Relaxed structures from a DFT study of the reaction WF4* → WF3* + F* (further dissociation; following WF6 → WF5* + F* and then WF5* → WF4* + F*; the grafted W is bonded to four Mo of the surface) on bare Mo(110)

They can include metastable forms and reference structures, such as a clean host or a free molecule. Learned potentials proposed many of the starting structures, and made any amorphous part.

A slab (F6Mo64W), relaxed in r2SCAN+rVV10 with the first 32 atoms held:
71
Lattice="10.8912 0 0 -3.6304 10.2683 0 0 0 22.5" pbc="T T F"
Mo 0.908 1.284 6
Mo 3.63 1.284 6
Mo 6.353 1.284 6
Mo 9.076 1.284 6
Mo 0 3.851 6
Mo 2.723 3.851 6
Mo 5.446 3.851 6
Mo 8.168 3.851 6
Mo -0.908 6.418 6
Mo 1.815 6.418 6
Mo 4.538 6.418 6
Mo 7.261 6.418 6
Mo -1.815 8.985 6
Mo 0.908 8.985 6
Mo 3.63 8.985 6
Mo 6.353 8.985 6
Mo 0 0 8.223
Mo 2.723 0 8.223
Mo 5.446 0 8.223
Mo 8.168 0 8.223
Mo -0.908 2.567 8.223
Mo 1.815 2.567 8.223
Mo 4.538 2.567 8.223
Mo 7.261 2.567 8.223
Mo -1.815 5.134 8.223
Mo 0.908 5.134 8.223
Mo 3.63 5.134 8.223
Mo 6.353 5.134 8.223
Mo -2.723 7.701 8.223
Mo 0 7.701 8.223
Mo 2.723 7.701 8.223
Mo 5.446 7.701 8.223
Mo 6.331 1.288 10.444
Mo 5.432 3.86 10.43
Mo -0.888 6.422 10.425
Mo 0.922 8.964 10.431
Mo 3.626 8.988 10.439
Mo 0.89 1.289 10.463
Mo 3.604 1.254 10.461
Mo 9.058 1.303 10.458
Mo 2.71 3.833 10.455
Mo -0.015 3.861 10.452
Mo 8.159 3.863 10.472
Mo 1.83 6.406 10.455
Mo 4.545 6.43 10.454
Mo 7.285 6.449 10.457
Mo -1.829 8.995 10.496
Mo 6.338 8.999 10.47
Mo 8.112 0.056 12.564
Mo 4.513 2.52 12.613
Mo 9.97 2.537 12.6
Mo 1.699 2.623 12.609
Mo 0.934 5.12 12.577
Mo -1.81 5.181 12.626
Mo 6.326 5.22 12.612
Mo -2.632 7.619 12.579
Mo -0.01 7.712 12.581
Mo 2.738 7.711 12.584
Mo 5.385 7.784 12.607
Mo -0.83 10.199 12.566
Mo 1.827 10.234 12.575
Mo 10.764 0.085 12.675
Mo 7.126 2.622 12.721
Mo 3.651 5.121 12.699
F 1.549 0.798 14.038
F 7.033 8.542 14.044
F 8.763 3.479 14.067
W 5.15 4.03 14.592
F 4.159 2.345 14.811
F 6.576 5.373 14.808
F 4.651 4.426 16.372

A slab (F6Mo64W), relaxed in r2SCAN+rVV10 with the first 32 atoms held:
71
Lattice="10.8912 0 0 -3.6304 10.2683 0 0 0 22.5" pbc="T T F"
Mo 0.908 1.284 6
Mo 3.63 1.284 6
Mo 6.353 1.284 6
Mo 9.076 1.284 6
Mo 0 3.851 6
Mo 2.723 3.851 6
Mo 5.446 3.851 6
Mo 8.168 3.851 6
Mo -0.908 6.418 6
Mo 1.815 6.418 6
Mo 4.538 6.418 6
Mo 7.261 6.418 6
Mo -1.815 8.985 6
Mo 0.908 8.985 6
Mo 3.63 8.985 6
Mo 6.353 8.985 6
Mo 0 0 8.223
Mo 2.723 0 8.223
Mo 5.446 0 8.223
Mo 8.168 0 8.223
Mo -0.908 2.567 8.223
Mo 1.815 2.567 8.223
Mo 4.538 2.567 8.223
Mo 7.261 2.567 8.223
Mo -1.815 5.134 8.223
Mo 0.908 5.134 8.223
Mo 3.63 5.134 8.223
Mo 6.353 5.134 8.223
Mo -2.723 7.701 8.223
Mo 0 7.701 8.223
Mo 2.723 7.701 8.223
Mo 5.446 7.701 8.223
Mo 6.354 1.255 10.413
Mo 9.07 1.294 10.442
Mo -0.887 6.426 10.421
Mo 1.819 6.411 10.449
Mo 4.524 6.424 10.449
Mo 7.269 6.447 10.431
Mo 0.914 8.976 10.438
Mo 3.637 8.973 10.444
Mo 0.888 1.307 10.468
Mo 3.609 1.294 10.495
Mo 5.437 3.817 10.459
Mo -0.022 3.861 10.46
Mo 2.716 3.855 10.483
Mo 8.157 3.871 10.464
Mo -1.819 9.006 10.485
Mo 6.35 8.989 10.461
Mo 4.498 10.229 12.531
Mo 5.412 0.005 12.575
Mo 4.622 2.533 12.615
Mo -1.837 5.219 12.649
Mo 0.862 5.17 12.564
Mo 6.276 5.226 12.598
Mo -2.665 7.666 12.553
Mo -0.014 7.74 12.579
Mo 2.741 7.672 12.574
Mo -0.82 10.216 12.598
Mo 10.798 0.1 12.658
Mo 7.208 2.536 12.654
Mo 9.984 2.506 12.652
Mo 1.672 2.633 12.673
Mo 3.588 5.18 12.659
Mo 5.395 7.729 12.667
F 3.297 3.372 14.043
F 7.015 8.582 14.044
F 1.587 0.798 14.092
F 8.628 2.619 14.42
W 7.03 4.129 14.646
F 8.788 5.024 14.835
F 5.531 4.028 15.727

A slab (F6Mo64W), relaxed in r2SCAN+rVV10 with the first 32 atoms held:
71
Lattice="10.8912 0 0 -3.6304 10.2683 0 0 0 22.5" pbc="T T F"
Mo 0.908 1.284 6
Mo 3.63 1.284 6
Mo 6.353 1.284 6
Mo 9.076 1.284 6
Mo 0 3.851 6
Mo 2.723 3.851 6
Mo 5.446 3.851 6
Mo 8.168 3.851 6
Mo -0.908 6.418 6
Mo 1.815 6.418 6
Mo 4.538 6.418 6
Mo 7.261 6.418 6
Mo -1.815 8.985 6
Mo 0.908 8.985 6
Mo 3.63 8.985 6
Mo 6.353 8.985 6
Mo 0 0 8.223
Mo 2.723 0 8.223
Mo 5.446 0 8.223
Mo 8.168 0 8.223
Mo -0.908 2.567 8.223
Mo 1.815 2.567 8.223
Mo 4.538 2.567 8.223
Mo 7.261 2.567 8.223
Mo -1.815 5.134 8.223
Mo 0.908 5.134 8.223
Mo 3.63 5.134 8.223
Mo 6.353 5.134 8.223
Mo -2.723 7.701 8.223
Mo 0 7.701 8.223
Mo 2.723 7.701 8.223
Mo 5.446 7.701 8.223
Mo 3.606 1.251 10.416
Mo 6.342 1.288 10.449
Mo 5.446 3.85 10.44
Mo 8.162 3.858 10.45
Mo -0.896 6.414 10.435
Mo 7.276 6.458 10.427
Mo 0.917 8.974 10.438
Mo 0.893 1.302 10.496
Mo 9.049 1.303 10.457
Mo 2.719 3.849 10.462
Mo 0.003 3.853 10.473
Mo 1.827 6.411 10.458
Mo 4.538 6.426 10.451
Mo -1.83 8.999 10.489
Mo 3.624 8.984 10.451
Mo 6.337 8.993 10.472
Mo 8.133 0.05 12.571
Mo 1.836 2.548 12.629
Mo 4.503 2.536 12.571
Mo 9.894 2.614 12.615
Mo 0.862 5.14 12.597
Mo 6.356 5.171 12.575
Mo 9.022 5.196 12.589
Mo -2.656 7.648 12.59
Mo -0.02 7.686 12.584
Mo 2.74 7.707 12.573
Mo 5.397 7.769 12.614
Mo -0.84 10.224 12.576
Mo 1.791 10.253 12.591
Mo 10.763 0.05 12.67
Mo 7.265 2.58 12.75
Mo 3.652 5.142 12.678
F 1.473 0.757 14.048
F 0.566 3.419 14.088
F 7.021 8.549 14.074
W 5.382 3.858 14.566
F 3.764 4.987 14.827
F 7.009 2.747 14.872
F 5.308 3.779 16.46
